Relaxed surfaces of Cu2HgSnTe2Se2 (C2)

Miller indices refer to the conventional cell with roughly a = 13.4 Å, b = 6.1 Å, c = 6.1 Å, beta = 116.7°. A slab's termination, or an adsorbate's site, needn't be the most stable one. Unless it was free, the lattice is the bulk crystal's, which may come from another functional.

A (100) slab with N added as an adsorbate (4 Cu, 2 Hg, 1 N, 4 Se, 2 Sn and 4 Te atoms), relaxed in RPBE with the first 11 atoms held:
17
Lattice="6.2204 0 0 0 6.221 0 0 0 26.4846" pbc="T T F"
Te 4.673 1.701 7.095
Cu 0.1 6.107 7.094
Se 1.633 4.436 7.312
Hg 3.104 0.033 8.865
Sn 0.08 3.117 8.982
Se 1.492 1.581 10.637
Te 4.65 4.653 10.729
Cu 6.15 0.205 12
Cu 3.039 2.981 11.985
Se 4.602 1.605 13.348
Te 1.54 4.754 13.256
Hg 6.13 3.191 15.039
Sn 3.236 0.071 15.079
N 2.78 1.266 16.749
Cu 3.419 3.027 16.801
Se 4.693 4.913 16.769
Te 0.956 1.966 17.356

A (100) slab with N added as an adsorbate (4 Cu, 2 Hg, 1 N, 4 Se, 2 Sn and 4 Te atoms), relaxed in RPBE with the first 11 atoms held:
17
Lattice="6.2204 0 0 0 6.221 0 0 0 26.4846" pbc="T T F"
Te 4.673 1.701 7.095
Cu 0.1 6.107 7.094
Se 1.633 4.436 7.312
Hg 3.104 0.033 8.865
Sn 0.08 3.117 8.982
Se 1.492 1.581 10.637
Te 4.65 4.653 10.729
Cu 6.15 0.205 12
Cu 3.039 2.981 11.985
Se 4.602 1.605 13.348
Te 1.54 4.754 13.256
N 3.974 1.234 15.031
Hg 0.3 3.177 15.309
Sn 2.885 5.774 15.575
Cu 3.34 2.492 16.395
Se 4.555 4.371 17.011
Te 1.255 1.232 17.216

A (100) slab (4 Cu, 2 Hg, 4 Se, 2 Sn and 4 Te atoms), relaxed in RPBE with the first 11 atoms held:
16
Lattice="6.2204 0 0 0 6.221 0 0 0 26.4846" pbc="T T F"
Te 4.673 1.701 7.095
Cu 0.1 6.107 7.094
Se 1.633 4.436 7.312
Hg 3.104 0.033 8.865
Sn 0.08 3.117 8.982
Se 1.492 1.581 10.637
Te 4.65 4.653 10.729
Cu 6.15 0.205 12
Cu 3.039 2.981 11.985
Se 4.602 1.605 13.348
Te 1.54 4.754 13.256
Sn 3.182 0.08 14.999
Hg 6.21 3.171 15.125
Se 4.731 4.977 16.676
Te 1.556 1.488 16.889
Cu 3.2 3.301 16.883

A (100) slab (4 Cu, 2 Hg, 4 Se, 2 Sn and 4 Te atoms), relaxed in r2SCAN+rVV10:
16
Lattice="6.0283 0 0 0 6.0179 0 0 0 26.1498" pbc="T T F"
Te 4.513 1.644 8.29
Cu 0.152 5.914 8.395
Se 1.649 4.248 8.5
Hg 2.971 0.065 10.045
Sn 0.073 3.027 10.129
Se 1.426 1.516 11.756
Te 4.486 4.51 11.839
Cu 5.938 0.195 13.094
Cu 2.924 2.877 13.056
Te 1.472 4.58 14.311
Se 4.44 1.555 14.394
Sn 3.087 0.044 16.021
Hg 5.985 3.006 16.105
Se 4.663 4.841 17.65
Cu 3.166 3.175 17.755
Te 1.499 1.427 17.86

A (100) slab with Cu2Hg2Se2Te2 beyond the crystal's formula (10 Cu, 6 Hg, 10 Se, 4 Sn and 10 Te atoms), relaxed in r2SCAN+rVV10:
40
Lattice="6.0283 0 0 0 12.0358 0 0 0 32.0878" pbc="T T F"
Hg 2.978 0.181 8.512
Te 4.864 10.389 8.653
Se 1.159 1.858 8.789
Cu 0.04 0.175 10.044
Cu 2.623 2.41 10.54
Cu 3.565 9.41 10.585
Te 1.576 4.652 11.162
Se 4.574 7.456 11.383
Se 4.544 1.491 11.527
Te 1.504 10.578 11.462
Hg 0.077 3.256 13.009
Sn 3.097 6.101 12.99
Sn 3.125 0.056 13.145
Hg 5.838 9 13.113
Se 4.461 4.618 14.67
Te 1.47 1.563 14.796
Te 1.543 7.571 14.796
Se 4.481 10.613 14.803
Cu 2.974 3.262 15.999
Cu 5.97 5.956 15.979
Cu 2.956 9.276 16.108
Cu 5.988 11.97 16.089
Te 4.484 1.633 17.292
Se 1.467 4.619 17.285
Te 4.558 7.661 17.292
Se 1.446 10.614 17.418
Sn 0.111 3.14 18.943
Hg 2.824 6.232 18.975
Sn 0.082 9.132 19.098
Hg 3.091 11.976 19.079
Se 1.53 1.705 20.56
Te 4.518 4.654 20.626
Se 1.56 7.776 20.705
Te 4.591 10.58 20.926
Cu 5.637 0.786 21.548
Cu 0.551 5.822 21.502
Cu 3.054 3.021 22.044
Se 4.173 1.339 23.299
Te 1.85 4.843 23.434
Hg 5.993 3.015 23.576

A (100) slab with Cu2Se2Te2 beyond the crystal's formula (10 Cu, 4 Hg, 10 Se, 4 Sn and 10 Te atoms), relaxed in r2SCAN+rVV10:
38
Lattice="6.0283 0 0 0 12.0358 0 0 0 28.7638" pbc="T T F"
Te 5.067 3.783 7.131
Se 1.003 2.028 7.259
Cu 3.016 2.816 8.331
Cu 5.477 5.445 8.948
Cu 0.379 0.591 8.961
Te 1.636 10.551 9.524
Te 1.69 4.547 9.707
Se 4.374 1.43 9.828
Se 4.477 7.366 9.769
Hg 0.074 8.991 11.207
Hg 6.026 2.986 11.34
Sn 3.088 11.93 11.449
Sn 3.184 6.023 11.52
Se 4.529 10.443 13.01
Te 1.492 1.432 13.144
Se 4.522 4.453 13.095
Te 1.489 7.488 13.149
Cu 2.951 3.156 14.399
Cu 6.013 5.814 14.399
Cu 2.999 9.168 14.364
Cu 5.966 11.826 14.365
Te 4.506 1.515 15.62
Te 4.503 7.494 15.615
Se 1.508 10.529 15.669
Se 1.515 4.54 15.754
Sn 0.17 8.959 17.244
Sn 0.074 3.052 17.315
Hg 3.012 11.996 17.424
Hg 3.088 5.991 17.557
Se 1.36 1.517 18.936
Se 1.463 7.617 18.994
Te 4.704 10.435 19.057
Te 4.65 4.431 19.24
Cu 3.393 2.355 19.802
Cu 2.463 9.537 19.815
Cu 0.002 0.131 20.433
Se 4.017 0.918 21.505
Te 2.053 11.2 21.633

A (100) slab with Hg2Se2Sn2Te4 beyond the crystal's formula (8 Cu, 6 Hg, 10 Se, 6 Sn and 12 Te atoms), relaxed in r2SCAN+rVV10:
42
Lattice="6.0283 0 0 0 12.0358 0 0 0 29.5982" pbc="T T F"
Te 4.288 8.102 7.082
Te 5.244 0.959 7.307
Se 1.068 11.205 7.438
Sn 0.661 3.258 8.696
Sn 0 9.222 8.895
Hg 3.567 6.392 9.046
Hg 3.194 0.273 9.171
Te 4.557 4.279 10.425
Se 1.367 7.523 10.382
Se 1.423 1.58 10.609
Te 4.453 10.454 10.801
Cu 5.894 6.132 11.686
Cu 2.783 8.765 11.848
Cu 5.955 0.191 11.895
Cu 2.95 2.885 11.9
Te 1.491 4.644 13.03
Se 4.443 7.509 13.081
Te 1.485 10.596 13.124
Se 4.475 1.566 13.195
Sn 3.105 0.062 14.818
Hg 0.01 3.071 14.799
Sn 3.105 6.081 14.78
Hg 5.834 9.089 14.799
Se 4.475 4.577 16.404
Te 1.485 7.582 16.474
Se 4.443 10.669 16.517
Te 1.491 1.499 16.568
Cu 2.95 3.257 17.698
Cu 5.955 5.952 17.703
Cu 2.783 9.413 17.75
Cu 5.894 0.011 17.912
Te 4.453 7.724 18.797
Se 1.423 4.563 18.99
Te 4.557 1.863 19.173
Se 1.367 10.656 19.217
Hg 3.194 5.87 20.427
Hg 3.567 11.786 20.552
Sn 0 8.956 20.704
Sn 0.661 2.885 20.902
Se 1.068 6.974 22.16
Te 5.244 5.183 22.292
Te 4.288 10.076 22.516

A (100) slab with Hg2Se4Sn2Te2 beyond the crystal's formula (8 Cu, 6 Hg, 12 Se, 6 Sn and 10 Te atoms), relaxed in r2SCAN+rVV10:
42
Lattice="6.0283 0 0 0 12.0358 0 0 0 29.5982" pbc="T T F"
Te 5.089 6.854 7.253
Se 1.783 10.081 7.29
Se 0.908 5.067 7.374
Sn 5.746 2.783 8.624
Sn 0.209 8.9 8.881
Hg 2.274 11.815 9.07
Hg 2.815 5.81 9.153
Se 1.522 1.79 10.44
Te 4.634 10.594 10.428
Te 4.651 4.446 10.652
Se 1.579 7.623 10.656
Cu 0.103 0.251 11.687
Cu 3.164 9.042 11.836
Cu 3.079 2.902 11.937
Cu 0.06 6.212 11.867
Se 4.57 1.465 13.107
Te 1.573 4.577 13.134
Se 4.562 7.576 13.138
Te 1.581 10.651 13.051
Sn 3.203 0.035 14.798
Hg 5.933 3.071 14.799
Sn 3.203 6.108 14.801
Hg 0.045 9.089 14.799
Te 1.573 1.565 16.464
Se 4.57 4.678 16.491
Te 1.581 7.528 16.547
Se 4.562 10.603 16.46
Cu 3.079 3.24 17.661
Cu 0.06 11.967 17.731
Cu 3.164 9.137 17.762
Cu 0.103 5.891 17.911
Te 4.651 1.697 18.947
Se 1.579 10.555 18.942
Se 1.522 4.353 19.158
Te 4.634 7.585 19.17
Hg 2.815 0.332 20.445
Hg 2.274 6.364 20.528
Sn 0.209 9.279 20.717
Sn 5.746 3.36 20.975
Se 0.908 1.076 22.224
Se 1.783 8.097 22.308
Te 5.089 11.325 22.345

A (100) slab with Hg2 beyond the crystal's formula (4 Cu, 4 Hg, 4 Se, 2 Sn and 4 Te atoms), relaxed in r2SCAN+rVV10:
18
Lattice="6.0283 0 0 0 6.0179 0 0 0 32.0878" pbc="T T F"
Hg 4.565 4.267 9.226
Cu 3.094 3.059 11.142
Te 1.298 4.711 11.271
Se 4.46 1.282 11.466
Hg 5.774 3.125 13.004
Sn 2.901 0.062 13.112
Se 4.262 4.58 14.738
Te 1.291 1.577 14.795
Cu 5.763 5.958 16.013
Cu 2.749 3.256 16.075
Te 4.305 1.62 17.293
Se 1.248 4.635 17.35
Sn 5.916 3.134 18.976
Hg 2.76 0.071 19.084
Se 1.446 1.914 20.622
Te 4.312 4.503 20.817
Cu 0.079 0.137 20.946
Hg 1.551 4.947 22.862

A (31-1) slab (6 Cu, 3 Hg, 6 Se, 3 Sn and 6 Te atoms), relaxed in r2SCAN+rVV10 with the first 8 atoms held:
24
Lattice="7.3317 0 0 -0.0427 8.5178 0 0 0 22.2646" pbc="T T F"
Te 6.994 4.154 10.588
Se 7.022 8.494 10.624
Se 3.665 6.348 10.818
Te 3.688 2.089 10.92
Cu 4.783 8.374 11.486
Hg 1.067 6.368 11.57
Sn 1.012 1.977 11.676
Cu 4.672 4.341 11.671
Te 2.187 8.434 7.134
Se 6.36 2.089 7.319
Se 2.306 4.22 7.324
Te 6.216 6.34 7.354
Hg 3.85 2.063 7.974
Cu 0.013 4.109 8.041
Cu 7.206 0.077 8.202
Sn 3.561 6.267 8.2
Se 4.538 4.383 14.079
Te 4.511 8.219 14.073
Se 1.105 2.078 14.327
Hg 5.728 2.117 14.416
Cu 2.245 4.134 14.398
Te 0.934 6.266 14.447
Cu 2.055 8.488 14.449
Sn 5.679 6.17 15.757

A (110) slab (12 Cu, 6 Hg, 12 Se, 6 Sn and 12 Te atoms), relaxed in r2SCAN+rVV10 with the first 22 atoms held:
48
Lattice="7.2803 0 0 -2.4091 11.006 0 0 0 30.4051" pbc="T T F"
Se 2.377 0.624 11.944
Se 4.813 6.127 11.944
Hg 6.162 3.854 12.515
Hg 1.318 9.357 12.515
Te 1.565 4.343 13.15
Te 4.001 9.846 13.15
Cu 2.478 2.053 13.872
Cu 4.913 7.556 13.872
Te 4.794 2.782 14.711
Te -0.051 8.285 14.711
Sn 6.269 0.516 15.368
Sn 1.425 6.019 15.368
Se 1.498 1.02 15.814
Se 3.934 6.523 15.814
Cu 5.075 4.544 16.559
Cu 0.23 10.047 16.559
Se 0.029 5.022 17.319
Se 2.464 10.525 17.319
Hg 1.378 2.749 17.89
Hg 3.814 8.252 17.89
Te 4.061 3.238 18.525
Te -0.784 8.741 18.525
Te 4.06 0.307 7.643
Te -1.109 5.363 7.681
Hg -0.742 10.4 8.201
Cu 1.974 9.253 9.014
Te 2.474 4.068 9.064
Cu 0.024 3.682 9.152
Te 4.541 9.194 9.394
Sn -1.132 6.886 9.868
Sn 3.778 1.871 10.076
Se 6.352 2.054 10.501
Se 1.328 7.586 10.483
Cu 2.611 5.563 11.116
Cu 0.202 0.03 11.155
Cu 4.933 0.926 19.296
Cu 0.011 6.404 19.303
Te 2.387 7.206 20.048
Te 0 1.678 20.114
Sn 4.078 5.074 20.641
Sn -1.085 10.287 20.81
Se 1.56 10.688 21.174
Cu 0.567 3.78 21.377
Se -0.848 5.632 21.393
Cu 3.265 8.999 21.545
Hg 3.444 1.901 22.142
Se 2.569 4.161 22.621
Se 5.113 9.39 22.84

A (011) slab (12 Cu, 6 Hg, 12 Se, 6 Sn and 12 Te atoms), relaxed in r2SCAN+rVV10 with the first 18 atoms held:
48
Lattice="8.5179 0 0 -4.1634 12.5831 0 0 0 25.8365" pbc="T T F"
Te 2.159 2.532 10.66
Hg -2.016 10.475 11.158
Sn 2.111 10.432 11.282
Se 0.117 12.031 11.743
Te 4.295 12.089 11.764
Cu 4.223 7.012 12.066
Cu 0.191 6.935 12.279
Se 2.203 8.203 12.613
Te -2.056 8.118 12.669
Hg 6.45 3.478 13.167
Sn 2.06 3.434 13.291
Se 0.066 5.034 13.752
Te 4.243 5.092 13.773
Cu 4.172 0.014 14.075
Cu -4.024 12.52 14.288
Se 2.152 1.205 14.622
Te 6.41 1.121 14.678
Hg 2.236 9.064 15.176
Sn -2.239 11.959 6.805
Te 4.018 1.179 7.685
Se 0.125 1.108 7.754
Hg 2.23 12.444 7.836
Te 2.183 9.694 8.563
Se -2.14 9.863 8.555
Sn 6.285 4.6 8.69
Cu -0.131 8.726 8.783
Cu 4.446 8.585 8.875
Hg 2.238 5.176 9.767
Te -0.181 6.424 9.756
Se 4.507 6.424 9.752
Cu -0.14 1.478 10.093
Cu 4.418 1.348 10.226
Se 6.37 2.715 10.597
Sn -2.152 8.891 15.363
Se 4.39 10.592 15.678
Te 0.012 10.658 15.705
Cu 0.026 5.653 16.088
Cu 4.446 5.537 16.29
Se -2.035 6.744 16.721
Te 2.242 6.755 16.688
Sn 6.39 2.147 17.284
Hg 2.186 1.971 17.372
Se 4.337 3.589 17.704
Cu 4.319 11.734 17.713
Te 0.047 3.749 17.841
Cu 0.22 11.823 17.91
Se 2.305 12.524 18.614
Te -2.035 12.191 18.813

A (210) slab (10 Cu, 5 Hg, 10 Se, 5 Sn and 10 Te atoms), relaxed in r2SCAN+rVV10 with the first 8 atoms held:
40
Lattice="6.0179 0 0 0.1249 16.9204 0 0 0 23.0801" pbc="T T F"
Se 4.479 0.21 11.373
Te 4.484 8.754 11.37
Cu 5.826 2.195 11.493
Hg 6.018 6.414 11.484
Cu 0.192 10.654 11.494
Se 4.485 4.19 11.626
Sn 6.08 15.007 11.614
Te 4.605 12.649 11.71
Se 4.614 12.752 7.1
Te 4.499 4.47 7.159
Sn 0.185 10.638 7.15
Se 4.403 16.613 7.228
Te 4.38 8.483 7.278
Hg 5.373 1.904 7.752
Cu 5.581 14.717 7.874
Cu 5.733 6.502 8.011
Cu 3.209 0.044 9.299
Se 1.612 6.634 9.338
Hg 3.174 12.596 9.281
Te 1.604 15.025 9.296
Cu 2.907 8.689 9.352
Sn 2.988 4.409 9.472
Se 1.455 10.55 9.489
Te 1.554 2.001 9.594
Te 1.389 2.411 13.479
Se 1.608 10.858 13.459
Cu 3.105 4.294 13.579
Sn 2.987 8.663 13.73
Se 1.608 14.812 13.685
Hg 3.09 0.187 13.751
Cu 3.019 12.808 13.772
Te 1.504 6.297 13.867
Cu 5.792 15.074 15.1
Cu 5.374 6.449 15.164
Hg 5.56 10.936 15.188
Se 4.243 4.476 15.657
Se 4.495 8.546 15.783
Sn 5.978 2.568 15.918
Te 4.321 13.196 15.928
Te 4.513 0.124 16.126

A (11-2) slab (8 Cu, 4 Hg, 8 Se, 4 Sn and 8 Te atoms), relaxed in r2SCAN+rVV10 with the first 12 atoms held:
32
Lattice="7.2803 0 0 0.1469 11.2433 0 0 0 24.5321" pbc="T T F"
Te 1.017 3.302 10.452
Hg 3.7 4.052 10.734
Se 2.701 10.36 11.024
Cu 4.935 11.227 11.258
Se 3.58 6.544 11.779
Sn 6.089 7.118 12.131
Te 5.069 2.267 12.402
Cu 0.105 3.282 12.853
Te 5.949 9.729 13.083
Hg 1.351 10.48 13.365
Se 0.205 5.545 13.655
Cu 2.439 6.411 13.889
Te 2.702 0.27 7.178
Te 3.185 8.686 7.562
Cu 4.504 1.663 8.227
Se 4.606 3.98 8.239
Hg 5.622 8.708 8.711
Se 5.996 0.091 9.173
Cu 6.568 4.642 9.224
Sn 1.199 0.692 9.527
Te 0.226 6.99 9.697
Cu 2.658 8.136 10.084
Se 1.159 1.771 14.363
Sn 3.696 2.33 14.817
Te 2.656 8.706 15.117
Hg 5.818 6.138 15.64
Cu 5.072 9.751 15.555
Cu 6.882 0.919 15.838
Te 3.355 4.906 15.807
Se 4.716 0.722 16.533
Sn 0.68 9.887 16.808
Se 6.025 8.208 17.172

A (21-1) slab (12 Cu, 6 Hg, 12 Se, 6 Sn and 12 Te atoms), relaxed in r2SCAN+rVV10 with the first 18 atoms held:
48
Lattice="8.5179 0 0 -4.178 12.6428 0 0 0 25.8332" pbc="T T F"
Sn -1.986 6.286 10.695
Se 2.137 1.572 11.139
Te 6.396 1.601 11.237
Cu 0.117 2.839 11.474
Cu 4.149 2.763 11.688
Te 0.133 10.29 12.013
Se 4.311 10.347 12.033
Hg -2.074 11.92 12.571
Sn 2.317 11.875 12.694
Se -2.078 7.161 13.139
Te 2.181 7.191 13.236
Cu 4.42 8.428 13.474
Cu -0.066 8.352 13.687
Te 0.096 3.236 14.012
Se 4.274 3.294 14.033
Hg 6.407 4.867 14.571
Sn 2.28 4.822 14.694
Se 6.403 0.107 15.138
Te 2.12 3.006 7.162
Se 6.474 3.178 7.244
Cu 4.382 3.616 7.986
Te 4.394 11.729 7.972
Se 0.054 11.888 8.125
Cu -0.049 3.72 8.215
Hg 6.407 0.821 8.388
Sn 2.201 0.681 8.672
Se 2.183 8.856 8.934
Te -2.069 8.578 9.131
Cu 0.127 9.901 9.478
Cu 4.23 9.798 9.679
Te 4.218 4.792 10.177
Se 0.14 4.865 10.227
Hg 2.172 6.799 10.385
Te 2.181 0.003 15.267
Cu 4.36 1.377 15.513
Cu -0.047 1.257 15.658
Se -0.078 8.907 16.029
Te 4.54 8.903 16.022
Hg 2.158 10.228 16.007
Cu 0.183 6.751 16.904
Cu 4.236 6.615 16.999
Se 2.179 5.515 17.204
Te 6.499 5.599 17.301
Sn -1.891 10.539 17.252
Se -0.156 1.665 18.01
Hg 2.145 2.766 17.995
Te 4.569 1.587 18.069
Sn 6.609 3.327 19.102

A (22-1) slab (8 Cu, 4 Hg, 8 Se, 4 Sn and 8 Te atoms), relaxed in r2SCAN+rVV10 with the first 13 atoms held:
32
Lattice="7.2803 0 0 0.0867 11.2662 0 0 0 24.3462" pbc="T T F"
Cu 2.454 0.149 10.343
Te 0.224 10.374 10.732
Hg 1.205 4.05 10.916
Te 5.802 3.317 11.241
Cu 7.224 7.944 11.515
Se 4.99 7.161 11.955
Sn 5.942 0.786 12.391
Se 3.433 0.131 12.542
Cu 4.889 4.985 12.968
Te 2.573 3.944 13.357
Hg 3.64 8.887 13.542
Te 0.957 8.153 13.867
Cu 2.292 1.514 14.141
Se 5.948 1.83 7.166
Sn 0.706 3.376 7.648
Te 4.796 5.548 7.79
Cu 7.149 5.714 8.469
Te 3.349 9.783 8.498
Hg 5.785 11.047 8.699
Cu 4.788 3.174 8.824
Se 2.509 2.304 9.268
Sn 3.766 7.294 9.659
Se 1.25 6.624 10.057
Se 0.04 0.829 14.575
Cu 6.784 9.867 14.995
Se 5.978 4.916 15.105
Sn 1.274 5.674 15.157
Hg 5.34 2.449 15.696
Te 4.634 9.477 16.146
Cu 4.233 5.619 16.356
Te 3.382 0.773 16.466
Se 2.275 5.726 17.429

A (51-3) slab (12 Cu, 6 Hg, 12 Se, 6 Sn and 12 Te atoms), relaxed in r2SCAN+rVV10 with the first 20 atoms held:
48
Lattice="7.3317 0 0 -2.6241 16.2529 0 0 0 24.9824" pbc="T T F"
Cu -0.096 8.907 10.614
Sn 6.054 4.973 10.81
Hg 1.153 12.939 10.754
Cu 5.014 0.743 10.903
Te 1.399 4.271 11.115
Se 3.751 12.311 11.168
Te 2.226 8.087 11.345
Se 4.629 16.201 11.257
Cu 4.757 14.097 12.421
Hg 1.299 1.876 12.561
Sn 3.576 10.162 12.617
Cu 2.536 5.933 12.711
Te -1.08 9.461 12.922
Se 3.897 1.248 12.975
Se 4.775 5.137 13.065
Te -0.253 13.277 13.153
Cu 4.903 3.033 14.228
Hg 6.152 7.065 14.369
Sn 1.098 15.352 14.424
Cu 0.058 11.122 14.518
Se 2.251 5.684 7.27
Se 1.59 1.693 7.516
Te 3.516 10.186 7.527
Sn 0.749 9.52 7.579
Te 4.505 14.01 7.737
Cu 0.473 6.775 8.147
Hg 6.672 2.376 8.197
Hg 3.329 7.629 8.628
Cu 2.115 3.786 8.674
Cu 4.783 11.852 9.044
Sn -1.246 15.767 9.085
Te 1.495 15.243 9.184
Se 5.991 7.184 9.473
Se -0.302 11.035 9.463
Te 4.514 2.974 9.564
Se 1.326 6.338 14.696
Te 3.746 14.52 14.771
Se 2.354 10.246 14.923
Te -0.041 2.328 14.992
Cu 2.827 7.984 15.459
Cu 0.617 0.02 15.667
Hg 4.298 11.959 15.814
Te 4.007 4.013 16.506
Cu -0.434 13.265 16.535
Sn 1.136 4.485 16.599
Te 4.621 6.772 16.73
Se -0.051 15.518 16.7
Se -0.854 11.059 16.764

A (30-1) slab (10 Cu, 5 Hg, 10 Se, 5 Sn and 10 Te atoms), relaxed in r2SCAN+rVV10:
40
Lattice="6.0283 0 0 0 16.9948 0 0 0 23.0923" pbc="T T F"
Te 4.731 12.615 6.994
Se 4.391 8.85 7.198
Se 4.569 4.116 7.3
Sn 0.334 14.959 7.285
Te 4.384 16.96 7.437
Hg 5.393 6.596 7.719
Cu 5.586 2.107 7.948
Cu 5.771 10.537 8.008
Cu 3.193 8.586 9.214
Hg 3.174 12.824 9.246
Te 1.643 1.812 9.281
Sn 3.144 4.179 9.423
Se 1.634 10.461 9.373
Te 1.642 6.527 9.495
Cu 3.082 16.664 9.625
Se 1.497 14.888 9.671
Te 4.582 8.311 11.381
Hg 5.994 2.038 11.546
Cu 0.064 6.241 11.491
Sn 0.233 10.536 11.546
Se 4.594 16.722 11.495
Se 4.594 4.349 11.598
Cu 0.064 14.83 11.602
Te 4.582 12.761 11.711
Se 1.497 6.183 13.422
Cu 3.082 4.407 13.467
Te 1.642 14.544 13.597
Se 1.634 10.611 13.719
Sn 3.144 16.893 13.669
Te 1.643 2.265 13.811
Hg 3.174 8.248 13.846
Cu 3.193 12.485 13.878
Cu 5.586 1.969 15.145
Cu 5.771 10.534 15.084
Hg 5.393 14.475 15.373
Te 4.384 4.112 15.655
Sn 0.334 6.113 15.807
Se 4.569 16.956 15.792
Se 4.391 12.222 15.894
Te 4.731 8.457 16.098
